Relaxed structures from a DFT study of these cases:
- a 2-atom Ru cluster on bare α-MoO3(010)
- a single Ru adatom on bare α-MoO3(010)
- a 3-atom Ru cluster on bare α-MoO3(010)
- a 4-atom Ru cluster on bare α-MoO3(010)
- a 5-atom Ru cluster on bare α-MoO3(010)
- a 6-atom Ru cluster on bare α-MoO3(010)

They can include metastable forms and reference structures, such as a clean host or a free molecule. Learned potentials proposed many of the starting structures, and made any amorphous part.

A slab (Mo18O54Ru, net moment 2 μB), relaxed in r2SCAN+rVV10 with the first 27 atoms held:
73
Lattice="11.0355 0 0 0 11.7096 0 0 0 24.7" pbc="T T F"
O 2.754 3.767 2
O 6.432 3.767 2
O 10.111 3.767 2
O 2.754 7.671 2
O 6.432 7.671 2
O 10.111 7.671 2
O 2.754 11.574 2
O 6.432 11.574 2
O 10.111 11.574 2
Mo 2.754 3.602 3.657
Mo 6.432 3.602 3.657
Mo 10.111 3.602 3.657
Mo 2.754 7.505 3.657
Mo 6.432 7.505 3.657
Mo 10.111 7.505 3.657
Mo 2.754 11.408 3.657
Mo 6.432 11.408 3.657
Mo 10.111 11.408 3.657
O 2.754 1.868 3.876
O 6.432 1.868 3.876
O 10.111 1.868 3.876
O 2.754 5.771 3.876
O 6.432 5.771 3.876
O 10.111 5.771 3.876
O 2.754 9.674 3.876
O 6.432 9.674 3.876
O 10.111 9.674 3.876
O 0.897 0.001 4.212
O 4.611 0.001 4.212
O 0.915 3.897 4.207
O 4.593 3.897 4.207
O 8.271 3.898 4.191
O 0.915 7.803 4.2
O 4.593 7.803 4.2
O 8.271 7.798 4.205
O 8.272 11.705 4.191
O 2.754 0.051 5.761
O 2.754 3.912 6.015
O 6.421 3.894 6.034
O 10.121 3.894 6.034
O 2.754 7.78 6.024
O 6.418 7.813 6.04
O 10.126 7.814 6.039
O 6.444 11.682 6.074
O 10.099 11.682 6.074
O 8.272 5.906 6.327
O 0.95 2.013 6.379
O 4.559 2.013 6.38
O 8.271 2.045 6.355
O 0.912 5.936 6.354
O 4.596 5.937 6.355
O 0.98 9.839 6.37
O 4.529 9.839 6.369
O 8.272 9.81 6.379
Mo 0.982 0.287 6.532
Mo 4.525 0.287 6.532
Mo 8.271 0.295 6.596
Mo 0.915 4.202 6.557
Mo 4.591 4.202 6.557
Mo 8.27 4.168 6.575
Mo 0.921 8.096 6.569
Mo 4.587 8.096 6.569
Mo 8.272 8.081 6.575
O 0.937 4.014 8.215
O 4.569 4.014 8.216
O 8.27 4.043 8.237
O 0.941 7.934 8.23
O 4.567 7.935 8.23
O 8.272 7.889 8.23
O 0.814 0.084 8.344
O 4.691 0.084 8.345
O 8.271 0.143 8.256
Ru 2.752 11.648 8.391

A slab (Mo18O54Ru), relaxed in r2SCAN+rVV10 with the first 27 atoms held:
73
Lattice="11.0355 0 0 0 11.7096 0 0 0 24.7" pbc="T T F"
O 2.754 3.767 2
O 6.432 3.767 2
O 10.111 3.767 2
O 2.754 7.671 2
O 6.432 7.671 2
O 10.111 7.671 2
O 2.754 11.574 2
O 6.432 11.574 2
O 10.111 11.574 2
Mo 2.754 3.602 3.657
Mo 6.432 3.602 3.657
Mo 10.111 3.602 3.657
Mo 2.754 7.505 3.657
Mo 6.432 7.505 3.657
Mo 10.111 7.505 3.657
Mo 2.754 11.408 3.657
Mo 6.432 11.408 3.657
Mo 10.111 11.408 3.657
O 2.754 1.868 3.876
O 6.432 1.868 3.876
O 10.111 1.868 3.876
O 2.754 5.771 3.876
O 6.432 5.771 3.876
O 10.111 5.771 3.876
O 2.754 9.674 3.876
O 6.432 9.674 3.876
O 10.111 9.674 3.876
O 8.272 0.004 4.25
O 0.911 3.897 4.187
O 4.596 3.897 4.187
O 8.271 3.876 4.212
O 0.911 7.802 4.173
O 4.597 7.803 4.174
O 8.271 7.784 4.247
O 0.908 11.704 4.175
O 4.599 11.704 4.175
O 6.42 0.027 5.999
O 10.123 0.026 5.999
O 2.754 3.905 6.014
O 6.425 3.887 6.038
O 10.118 3.887 6.039
O 2.754 7.818 6.015
O 6.411 7.799 6.004
O 10.133 7.8 6.003
O 2.753 11.703 6.019
O 0.915 9.841 6.332
O 4.593 9.841 6.332
O 8.27 9.835 6.294
O 0.938 2.013 6.357
O 4.57 2.014 6.357
O 0.924 5.928 6.353
O 4.585 5.929 6.353
O 8.27 5.862 6.401
Mo 8.271 0.184 6.487
O 8.271 1.939 6.472
Mo 8.271 7.832 6.54
Mo 0.923 0.271 6.571
Mo 4.585 0.272 6.571
Mo 8.271 4.078 6.612
Mo 0.916 4.184 6.572
Mo 4.591 4.185 6.571
Mo 0.911 8.089 6.563
Mo 4.596 8.09 6.563
O 0.886 0.107 8.231
O 4.622 0.107 8.231
O 0.919 4.029 8.231
O 4.59 4.029 8.231
O 0.886 7.947 8.225
O 4.622 7.949 8.225
Ru 8.271 9.492 8.191
O 8.27 11.516 8.219
O 8.27 3.95 8.27
O 8.271 7.592 8.369

A slab (Mo18O54Ru), relaxed in r2SCAN+rVV10 with the first 27 atoms held:
73
Lattice="11.0355 0 0 0 11.7096 0 0 0 24.7" pbc="T T F"
O 2.754 3.767 2
O 6.432 3.767 2
O 10.111 3.767 2
O 2.754 7.671 2
O 6.432 7.671 2
O 10.111 7.671 2
O 2.754 11.574 2
O 6.432 11.574 2
O 10.111 11.574 2
Mo 2.754 3.602 3.657
Mo 6.432 3.602 3.657
Mo 10.111 3.602 3.657
Mo 2.754 7.505 3.657
Mo 6.432 7.505 3.657
Mo 10.111 7.505 3.657
Mo 2.754 11.408 3.657
Mo 6.432 11.408 3.657
Mo 10.111 11.408 3.657
O 2.754 1.868 3.876
O 6.432 1.868 3.876
O 10.111 1.868 3.876
O 2.754 5.771 3.876
O 6.432 5.771 3.876
O 10.111 5.771 3.876
O 2.754 9.674 3.876
O 6.432 9.674 3.876
O 10.111 9.674 3.876
O 0.908 3.87 4.208
O 4.593 3.89 4.178
O 8.278 3.87 4.209
O 0.916 7.793 4.185
O 4.593 7.802 4.199
O 8.27 7.793 4.184
O 0.921 11.704 4.237
O 4.593 11.695 4.193
O 8.266 11.704 4.236
O 10.111 0.075 5.91
O 2.773 3.905 6.015
O 6.412 3.904 6.017
O 10.111 7.693 6.013
O 10.112 3.946 6.081
O 2.737 7.91 6.061
O 6.447 7.909 6.06
O 2.755 11.64 6.082
O 6.432 11.64 6.082
O 4.593 1.948 6.373
O 0.979 5.894 6.374
O 4.593 5.95 6.354
O 8.208 5.893 6.373
O 0.677 9.774 6.436
O 4.593 9.848 6.397
O 8.509 9.774 6.437
O 0.964 1.972 6.491
O 8.223 1.972 6.491
Mo 0.977 0.199 6.572
Mo 4.594 0.205 6.65
Mo 8.21 0.197 6.572
Mo 8.266 4.05 6.619
Mo 0.919 4.053 6.619
Mo 4.593 4.18 6.562
Mo 0.896 7.789 6.619
Mo 8.289 7.786 6.618
Mo 4.593 8.065 6.596
Ru 10.111 10.515 7.419
O 4.592 4.02 8.221
O 4.594 0.119 8.313
O 0.9 4.015 8.278
O 8.287 4.014 8.278
O 0.814 7.814 8.285
O 8.37 7.811 8.284
O 4.593 7.91 8.253
O 0.74 11.622 8.279
O 8.447 11.621 8.28

A slab (Mo18O54Ru), relaxed in PBEsol with the first 27 atoms held:
73
Lattice="11.0355 0 0 0 11.7096 0 0 0 24.7" pbc="T T F"
O 2.754 3.767 2
O 6.432 3.767 2
O 10.111 3.767 2
O 2.754 7.671 2
O 6.432 7.671 2
O 10.111 7.671 2
O 2.754 11.574 2
O 6.432 11.574 2
O 10.111 11.574 2
Mo 2.754 3.602 3.657
Mo 6.432 3.602 3.657
Mo 10.111 3.602 3.657
Mo 2.754 7.505 3.657
Mo 6.432 7.505 3.657
Mo 10.111 7.505 3.657
Mo 2.754 11.408 3.657
Mo 6.432 11.408 3.657
Mo 10.111 11.408 3.657
O 2.754 1.868 3.876
O 6.432 1.868 3.876
O 10.111 1.868 3.876
O 2.754 5.771 3.876
O 6.432 5.771 3.876
O 10.111 5.771 3.876
O 2.754 9.674 3.876
O 6.432 9.674 3.876
O 10.111 9.674 3.876
O 8.271 0.006 4.246
O 0.911 3.893 4.182
O 4.597 3.893 4.182
O 8.271 3.877 4.207
O 0.91 7.799 4.165
O 4.598 7.799 4.165
O 8.271 7.784 4.249
O 0.907 11.7 4.167
O 4.6 11.7 4.167
O 6.415 0.027 6.003
O 10.128 0.027 6.003
O 2.754 3.899 6.011
O 6.431 3.886 6.038
O 10.112 3.886 6.038
O 2.754 7.809 6.008
O 6.408 7.778 5.996
O 10.136 7.778 5.996
O 2.754 11.7 6.007
O 0.917 9.831 6.336
O 4.59 9.831 6.336
O 8.271 9.832 6.261
O 0.937 2.008 6.364
O 4.57 2.008 6.364
O 0.925 5.918 6.356
O 4.583 5.918 6.356
O 8.271 5.863 6.443
Mo 8.271 0.178 6.471
O 8.272 1.936 6.457
Mo 8.272 7.85 6.52
Mo 0.925 0.255 6.565
Mo 4.582 0.256 6.565
Mo 8.272 4.076 6.603
Mo 0.918 4.165 6.567
Mo 4.59 4.165 6.567
Mo 0.913 8.071 6.554
Mo 4.595 8.071 6.554
O 0.899 0.091 8.229
O 4.608 0.091 8.23
O 0.921 4.014 8.231
O 4.587 4.014 8.232
O 0.892 7.928 8.22
O 4.616 7.928 8.22
Ru 8.272 9.514 8.151
O 8.272 11.508 8.213
O 8.272 3.908 8.263
O 8.272 7.65 8.368

A slab (Mo18O54Ru), relaxed in rev-vdW-DF2 with the first 27 atoms held:
73
Lattice="11.0355 0 0 0 11.7096 0 0 0 24.7" pbc="T T F"
O 2.754 3.767 2
O 6.432 3.767 2
O 10.111 3.767 2
O 2.754 7.671 2
O 6.432 7.671 2
O 10.111 7.671 2
O 2.754 11.574 2
O 6.432 11.574 2
O 10.111 11.574 2
Mo 2.754 3.602 3.657
Mo 6.432 3.602 3.657
Mo 10.111 3.602 3.657
Mo 2.754 7.505 3.657
Mo 6.432 7.505 3.657
Mo 10.111 7.505 3.657
Mo 2.754 11.408 3.657
Mo 6.432 11.408 3.657
Mo 10.111 11.408 3.657
O 2.754 1.868 3.876
O 6.432 1.868 3.876
O 10.111 1.868 3.876
O 2.754 5.771 3.876
O 6.432 5.771 3.876
O 10.111 5.771 3.876
O 2.754 9.674 3.876
O 6.432 9.674 3.876
O 10.111 9.674 3.876
O 0.911 3.897 4.2
O 4.597 3.897 4.201
O 8.271 3.879 4.223
O 0.91 7.803 4.184
O 4.598 7.803 4.184
O 0.908 11.704 4.186
O 4.6 11.704 4.186
O 8.271 0.005 4.267
O 8.272 7.787 4.269
O 6.416 0.02 6.041
O 10.127 0.019 6.041
O 6.41 7.775 6.039
O 10.133 7.775 6.038
O 2.754 3.892 6.055
O 6.43 3.872 6.085
O 10.113 3.872 6.084
O 2.754 7.803 6.052
O 2.754 11.689 6.053
O 8.271 9.827 6.325
O 0.939 2.004 6.407
O 4.568 2.004 6.407
O 0.922 5.915 6.396
O 4.586 5.915 6.397
O 0.915 9.826 6.377
O 4.593 9.826 6.378
Mo 8.272 0.17 6.529
O 8.272 1.939 6.504
O 8.271 5.85 6.461
Mo 0.925 0.245 6.625
Mo 4.583 0.245 6.626
Mo 0.918 4.155 6.629
Mo 4.59 4.155 6.629
Mo 8.271 7.832 6.575
Mo 0.913 8.059 6.615
Mo 4.595 8.06 6.615
Mo 8.272 4.057 6.666
Ru 8.272 9.496 8.233
O 0.894 0.091 8.299
O 4.614 0.091 8.299
O 8.272 3.928 8.338
O 0.922 4.019 8.303
O 4.585 4.019 8.303
O 0.891 7.929 8.29
O 4.616 7.929 8.29
O 8.272 11.518 8.28
O 8.271 7.61 8.425

A slab (Mo18O54Ru2), relaxed in r2SCAN+rVV10 with the first 27 atoms held:
74
Lattice="11.0355 0 0 0 11.7096 0 0 0 24.7" pbc="T T F"
O 2.754 3.767 2
O 6.432 3.767 2
O 10.111 3.767 2
O 2.754 7.671 2
O 6.432 7.671 2
O 10.111 7.671 2
O 2.754 11.574 2
O 6.432 11.574 2
O 10.111 11.574 2
Mo 2.754 3.602 3.657
Mo 6.432 3.602 3.657
Mo 10.111 3.602 3.657
Mo 2.754 7.505 3.657
Mo 6.432 7.505 3.657
Mo 10.111 7.505 3.657
Mo 2.754 11.408 3.657
Mo 6.432 11.408 3.657
Mo 10.111 11.408 3.657
O 2.754 1.868 3.876
O 6.432 1.868 3.876
O 10.111 1.868 3.876
O 2.754 5.771 3.876
O 6.432 5.771 3.876
O 10.111 5.771 3.876
O 2.754 9.674 3.876
O 6.432 9.674 3.876
O 10.111 9.674 3.876
O 0.895 3.923 4.201
O 4.613 3.923 4.202
O 8.271 3.898 4.203
O 0.916 7.794 4.23
O 4.591 7.794 4.23
O 8.271 7.796 4.206
O 0.901 11.69 4.212
O 4.606 11.69 4.211
O 8.271 11.699 4.205
O 2.753 3.957 5.742
O 2.753 11.654 5.814
O 2.754 7.826 6.046
O 0.927 2.017 6.114
O 4.581 2.016 6.115
O 6.423 3.904 6.094
O 10.12 3.901 6.095
O 6.399 7.799 6.067
O 10.145 7.797 6.067
O 6.433 11.705 6.108
O 10.11 11.705 6.109
O 8.272 5.94 6.343
O 8.271 2.034 6.397
O 8.27 9.793 6.368
Mo 0.986 0.336 6.511
Mo 4.52 0.334 6.512
O 1.007 5.865 6.532
O 4.499 5.864 6.536
O 0.958 9.87 6.477
O 4.55 9.87 6.478
Mo 8.271 0.294 6.624
Mo 0.996 4.131 6.551
Mo 4.511 4.13 6.552
Mo 8.272 4.189 6.606
Mo 0.922 8.12 6.607
Mo 4.586 8.119 6.608
Mo 8.272 8.06 6.596
O 8.27 0.116 8.282
O 0.886 0.398 8.334
O 4.622 0.4 8.336
Ru 2.754 0.961 8.338
Ru 2.752 3.21 8.303
O 0.886 3.759 8.342
O 4.62 3.756 8.342
O 8.272 4.072 8.267
O 0.934 7.907 8.261
O 4.576 7.905 8.262
O 8.272 7.908 8.255

A slab (Mo18O54Ru2), relaxed in r2SCAN+rVV10 with the first 27 atoms held:
74
Lattice="11.0355 0 0 0 11.7096 0 0 0 24.7" pbc="T T F"
O 2.754 3.767 2
O 6.432 3.767 2
O 10.111 3.767 2
O 2.754 7.671 2
O 6.432 7.671 2
O 10.111 7.671 2
O 2.754 11.574 2
O 6.432 11.574 2
O 10.111 11.574 2
Mo 2.754 3.602 3.657
Mo 6.432 3.602 3.657
Mo 10.111 3.602 3.657
Mo 2.754 7.505 3.657
Mo 6.432 7.505 3.657
Mo 10.111 7.505 3.657
Mo 2.754 11.408 3.657
Mo 6.432 11.408 3.657
Mo 10.111 11.408 3.657
O 2.754 1.868 3.876
O 6.432 1.868 3.876
O 10.111 1.868 3.876
O 2.754 5.771 3.876
O 6.432 5.771 3.876
O 10.111 5.771 3.876
O 2.754 9.674 3.876
O 6.432 9.674 3.876
O 10.111 9.674 3.876
O 0.894 0.021 4.201
O 4.613 0.021 4.201
O 0.916 3.891 4.226
O 4.591 3.891 4.226
O 8.271 3.894 4.208
O 0.901 7.788 4.21
O 4.606 7.788 4.21
O 8.271 7.796 4.203
O 8.272 11.704 4.202
O 2.754 0.054 5.745
O 2.754 7.75 5.818
O 2.754 3.916 6.046
O 6.395 3.894 6.072
O 10.148 3.895 6.072
O 6.435 7.8 6.111
O 10.108 7.8 6.111
O 0.924 9.821 6.115
O 4.583 9.822 6.115
O 6.423 11.707 6.098
O 10.12 11.707 6.097
O 8.272 2.037 6.34
O 8.272 5.884 6.37
O 8.271 9.842 6.401
O 1.009 1.96 6.54
O 4.499 1.96 6.54
O 0.955 5.967 6.477
O 4.553 5.968 6.478
Mo 0.985 8.141 6.513
Mo 4.523 8.141 6.514
Mo 0.994 0.227 6.553
Mo 4.514 0.227 6.554
Mo 8.272 0.286 6.606
Mo 0.923 4.217 6.61
Mo 4.585 4.217 6.611
Mo 8.272 4.152 6.598
Mo 8.271 8.101 6.625
O 8.272 0.169 8.268
O 0.94 4.01 8.265
O 4.569 4.01 8.265
O 8.271 4.003 8.257
O 8.271 7.923 8.283
O 0.883 8.203 8.334
O 4.624 8.203 8.335
Ru 2.753 8.763 8.34
Ru 2.753 11.014 8.304
O 0.885 11.56 8.343
O 4.621 11.56 8.343

A slab (Mo18O54Ru2, net moment 2 μB), relaxed in r2SCAN+rVV10 with the first 27 atoms held:
74
Lattice="11.0355 0 0 0 11.7096 0 0 0 24.7" pbc="T T F"
O 2.754 3.767 2
O 6.432 3.767 2
O 10.111 3.767 2
O 2.754 7.671 2
O 6.432 7.671 2
O 10.111 7.671 2
O 2.754 11.574 2
O 6.432 11.574 2
O 10.111 11.574 2
Mo 2.754 3.602 3.657
Mo 6.432 3.602 3.657
Mo 10.111 3.602 3.657
Mo 2.754 7.505 3.657
Mo 6.432 7.505 3.657
Mo 10.111 7.505 3.657
Mo 2.754 11.408 3.657
Mo 6.432 11.408 3.657
Mo 10.111 11.408 3.657
O 2.754 1.868 3.876
O 6.432 1.868 3.876
O 10.111 1.868 3.876
O 2.754 5.771 3.876
O 6.432 5.771 3.876
O 10.111 5.771 3.876
O 2.754 9.674 3.876
O 6.432 9.674 3.876
O 10.111 9.674 3.876
O 0.907 3.869 4.22
O 4.593 3.888 4.184
O 8.279 3.869 4.22
O 0.931 7.785 4.196
O 4.593 7.806 4.199
O 8.256 7.785 4.195
O 0.919 11.695 4.246
O 4.593 11.698 4.186
O 8.266 11.695 4.25
O 10.111 7.699 5.807
O 10.11 0.177 5.9
O 2.765 3.928 6.025
O 6.421 3.93 6.023
O 10.11 3.898 6.109
O 2.747 7.871 6.086
O 6.44 7.871 6.087
O 2.752 11.645 6.069
O 6.434 11.645 6.068
O 4.594 1.965 6.348
O 0.907 5.9 6.444
O 8.283 5.902 6.443
O 4.593 5.952 6.378
O 0.705 9.724 6.383
O 8.483 9.721 6.384
O 4.594 9.858 6.389
Mo 0.95 0.17 6.546
Mo 8.234 0.179 6.542
O 0.999 1.961 6.519
O 8.188 1.965 6.516
Mo 4.592 0.224 6.628
Mo 0.916 3.978 6.643
Mo 8.27 3.99 6.642
Mo 4.593 4.192 6.565
Mo 0.851 7.743 6.596
Mo 8.338 7.752 6.598
Mo 4.594 8.088 6.614
Ru 10.111 10.286 7.394
O 4.594 4.003 8.223
O 0.659 11.558 8.233
O 8.522 11.561 8.228
O 4.591 0.144 8.293
O 0.881 3.983 8.302
O 8.305 3.985 8.301
O 4.593 7.939 8.273
O 1.017 7.849 8.399
O 8.175 7.85 8.401
Ru 10.114 8.163 8.476

A slab (Mo18O54Ru2), relaxed in r2SCAN+rVV10 with the first 27 atoms held:
74
Lattice="11.0355 0 0 0 11.7096 0 0 0 24.7" pbc="T T F"
O 2.754 3.767 2
O 6.432 3.767 2
O 10.111 3.767 2
O 2.754 7.671 2
O 6.432 7.671 2
O 10.111 7.671 2
O 2.754 11.574 2
O 6.432 11.574 2
O 10.111 11.574 2
Mo 2.754 3.602 3.657
Mo 6.432 3.602 3.657
Mo 10.111 3.602 3.657
Mo 2.754 7.505 3.657
Mo 6.432 7.505 3.657
Mo 10.111 7.505 3.657
Mo 2.754 11.408 3.657
Mo 6.432 11.408 3.657
Mo 10.111 11.408 3.657
O 2.754 1.868 3.876
O 6.432 1.868 3.876
O 10.111 1.868 3.876
O 2.754 5.771 3.876
O 6.432 5.771 3.876
O 10.111 5.771 3.876
O 2.754 9.674 3.876
O 6.432 9.674 3.876
O 10.111 9.674 3.876
O 4.593 3.882 4.15
O 8.281 0.003 4.244
O 0.883 3.866 4.171
O 0.906 7.775 4.206
O 4.594 7.795 4.175
O 8.276 7.782 4.192
O 0.906 11.678 4.182
O 4.599 11.707 4.158
O 8.272 3.91 4.301
O 6.377 4.026 5.941
O 2.797 0.018 6.033
O 2.769 3.861 6.042
O 10.062 3.889 6.046
O 2.772 7.772 6.036
O 6.442 7.819 6.027
O 6.398 11.63 6
O 10.169 11.572 6.043
O 10.071 7.808 6.081
Ru 9.906 1.845 6.187
O 0.87 1.93 6.274
O 7.924 2.042 6.314
O 8.249 9.831 6.306
O 4.672 2.008 6.37
O 0.911 5.794 6.43
O 4.574 5.912 6.393
O 4.578 9.822 6.384
Mo 8.229 0.047 6.548
Mo 8.166 4.285 6.452
O 0.99 9.721 6.454
Mo 4.618 0.242 6.607
Mo 4.556 4.152 6.612
O 8.25 5.992 6.569
Mo 0.917 7.695 6.646
Mo 4.571 8.05 6.595
Mo 8.267 8.072 6.623
Mo 0.966 3.926 6.687
Mo 1.024 11.511 6.675
O 8.203 3.742 8.147
Ru 8.297 1.778 8.213
O 4.644 0.121 8.272
O 0.981 3.885 8.344
O 4.592 4.002 8.274
O 0.927 7.759 8.301
O 4.565 7.907 8.255
O 8.273 8.035 8.288
O 8.406 11.526 8.336
O 1.042 11.681 8.328

A slab (Mo18O54Ru2), relaxed in PBEsol with the first 27 atoms held:
74
Lattice="11.0355 0 0 0 11.7096 0 0 0 24.7" pbc="T T F"
O 2.754 3.767 2
O 6.432 3.767 2
O 10.111 3.767 2
O 2.754 7.671 2
O 6.432 7.671 2
O 10.111 7.671 2
O 2.754 11.574 2
O 6.432 11.574 2
O 10.111 11.574 2
Mo 2.754 3.602 3.657
Mo 6.432 3.602 3.657
Mo 10.111 3.602 3.657
Mo 2.754 7.505 3.657
Mo 6.432 7.505 3.657
Mo 10.111 7.505 3.657
Mo 2.754 11.408 3.657
Mo 6.432 11.408 3.657
Mo 10.111 11.408 3.657
O 2.754 1.868 3.876
O 6.432 1.868 3.876
O 10.111 1.868 3.876
O 2.754 5.771 3.876
O 6.432 5.771 3.876
O 10.111 5.771 3.876
O 2.754 9.674 3.876
O 6.432 9.674 3.876
O 10.111 9.674 3.876
O 0.896 0.016 4.202
O 4.612 0.016 4.202
O 0.916 3.888 4.22
O 4.591 3.889 4.224
O 8.271 3.89 4.199
O 0.902 7.786 4.209
O 4.606 7.787 4.209
O 8.271 7.792 4.195
O 8.271 11.7 4.197
O 2.754 0.058 5.736
O 2.754 7.75 5.803
O 2.753 3.909 6.048
O 6.397 3.894 6.065
O 10.147 3.894 6.067
O 6.434 7.795 6.104
O 10.109 7.795 6.104
O 0.928 9.816 6.128
O 4.58 9.816 6.129
O 6.422 11.704 6.092
O 10.121 11.704 6.092
O 8.272 2.03 6.343
O 8.272 5.879 6.379
O 8.271 9.834 6.402
Mo 0.993 0.212 6.54
Mo 4.515 0.213 6.539
O 1.001 1.953 6.544
O 4.507 1.954 6.541
O 0.958 5.96 6.482
O 4.55 5.96 6.479
Mo 0.985 8.12 6.501
Mo 4.523 8.119 6.501
Mo 8.272 0.27 6.595
Mo 8.271 4.137 6.591
Mo 0.922 4.202 6.606
Mo 4.586 4.201 6.602
Mo 8.272 8.085 6.616
O 8.272 0.153 8.261
O 0.928 3.994 8.265
O 4.581 3.994 8.261
O 8.27 3.985 8.255
O 8.271 7.909 8.278
O 0.902 8.184 8.334
O 4.606 8.182 8.334
Ru 2.754 8.739 8.316
Ru 2.754 10.987 8.272
O 0.908 11.542 8.34
O 4.6 11.545 8.34

A slab (Mo18O54Ru2), relaxed in rev-vdW-DF2 with the first 27 atoms held:
74
Lattice="11.0355 0 0 0 11.7096 0 0 0 24.7" pbc="T T F"
O 2.754 3.767 2
O 6.432 3.767 2
O 10.111 3.767 2
O 2.754 7.671 2
O 6.432 7.671 2
O 10.111 7.671 2
O 2.754 11.574 2
O 6.432 11.574 2
O 10.111 11.574 2
Mo 2.754 3.602 3.657
Mo 6.432 3.602 3.657
Mo 10.111 3.602 3.657
Mo 2.754 7.505 3.657
Mo 6.432 7.505 3.657
Mo 10.111 7.505 3.657
Mo 2.754 11.408 3.657
Mo 6.432 11.408 3.657
Mo 10.111 11.408 3.657
O 2.754 1.868 3.876
O 6.432 1.868 3.876
O 10.111 1.868 3.876
O 2.754 5.771 3.876
O 6.432 5.771 3.876
O 10.111 5.771 3.876
O 2.754 9.674 3.876
O 6.432 9.674 3.876
O 10.111 9.674 3.876
O 0.895 0.02 4.216
O 4.613 0.02 4.216
O 0.917 3.892 4.242
O 4.591 3.891 4.242
O 8.271 3.89 4.216
O 0.9 7.789 4.224
O 4.607 7.789 4.224
O 8.271 7.796 4.217
O 8.271 11.703 4.217
O 2.754 0.04 5.776
O 2.754 7.744 5.841
O 2.754 3.9 6.09
O 6.396 3.88 6.119
O 10.147 3.881 6.119
O 6.423 11.697 6.141
O 10.12 11.697 6.141
O 6.436 7.784 6.157
O 10.107 7.784 6.157
O 0.929 9.812 6.166
O 4.578 9.812 6.166
O 8.272 2.027 6.393
O 8.272 5.875 6.427
O 0.96 5.955 6.525
O 4.547 5.955 6.525
O 8.272 9.831 6.45
Mo 0.993 0.205 6.595
Mo 4.515 0.205 6.595
O 1.005 1.955 6.582
O 4.503 1.955 6.582
Mo 0.983 8.111 6.558
Mo 4.524 8.111 6.558
Mo 8.272 0.261 6.664
Mo 8.271 4.128 6.659
Mo 0.924 4.19 6.668
Mo 4.584 4.19 6.668
Mo 8.272 8.076 6.686
O 8.272 0.154 8.339
O 0.934 3.998 8.338
O 4.573 3.997 8.338
O 8.272 3.99 8.332
O 8.272 7.917 8.359
O 0.878 8.177 8.394
O 4.63 8.177 8.394
Ru 2.754 8.73 8.4
Ru 2.754 10.995 8.362
O 0.886 11.551 8.402
O 4.621 11.551 8.402

A slab (Mo18O54Ru2), relaxed in PBEsol with the first 27 atoms held:
74
Lattice="11.0355 0 0 0 11.7096 0 0 0 24.7" pbc="T T F"
O 2.754 3.767 2
O 6.432 3.767 2
O 10.111 3.767 2
O 2.754 7.671 2
O 6.432 7.671 2
O 10.111 7.671 2
O 2.754 11.574 2
O 6.432 11.574 2
O 10.111 11.574 2
Mo 2.754 3.602 3.657
Mo 6.432 3.602 3.657
Mo 10.111 3.602 3.657
Mo 2.754 7.505 3.657
Mo 6.432 7.505 3.657
Mo 10.111 7.505 3.657
Mo 2.754 11.408 3.657
Mo 6.432 11.408 3.657
Mo 10.111 11.408 3.657
O 2.754 1.868 3.876
O 6.432 1.868 3.876
O 10.111 1.868 3.876
O 2.754 5.771 3.876
O 6.432 5.771 3.876
O 10.111 5.771 3.876
O 2.754 9.674 3.876
O 6.432 9.674 3.876
O 10.111 9.674 3.876
O 4.595 3.875 4.145
O 0.887 3.858 4.157
O 0.906 7.773 4.202
O 4.593 7.789 4.172
O 8.277 7.782 4.19
O 0.905 11.674 4.171
O 4.599 11.701 4.154
O 8.28 11.704 4.248
O 8.269 3.911 4.299
O 6.373 4.023 5.939
O 2.791 0.009 6.031
O 2.762 3.864 6.044
O 10.074 3.904 6.017
O 2.762 7.774 6.041
O 6.444 7.828 6.024
O 6.402 11.629 5.999
O 10.173 11.591 6.021
Ru 9.917 1.867 6.14
O 10.074 7.807 6.081
O 0.871 1.935 6.248
O 7.942 2.044 6.291
O 8.259 9.833 6.348
O 4.657 1.997 6.387
Mo 8.169 4.281 6.426
O 0.908 5.794 6.436
O 4.572 5.904 6.399
O 4.577 9.813 6.391
Mo 8.233 0.042 6.526
O 0.975 9.717 6.46
Mo 4.616 0.215 6.605
Mo 4.558 4.13 6.611
O 8.247 5.99 6.567
Mo 0.914 7.699 6.634
Mo 4.572 8.026 6.591
Mo 8.263 8.057 6.622
Mo 0.964 3.924 6.669
Mo 1.019 11.513 6.657
O 8.23 3.72 8.127
Ru 8.333 1.781 8.175
O 4.64 0.093 8.273
O 0.972 3.871 8.332
O 4.591 3.992 8.277
O 0.922 7.763 8.294
O 4.57 7.891 8.256
O 8.263 7.999 8.29
O 8.459 11.56 8.329
O 1.032 11.698 8.313
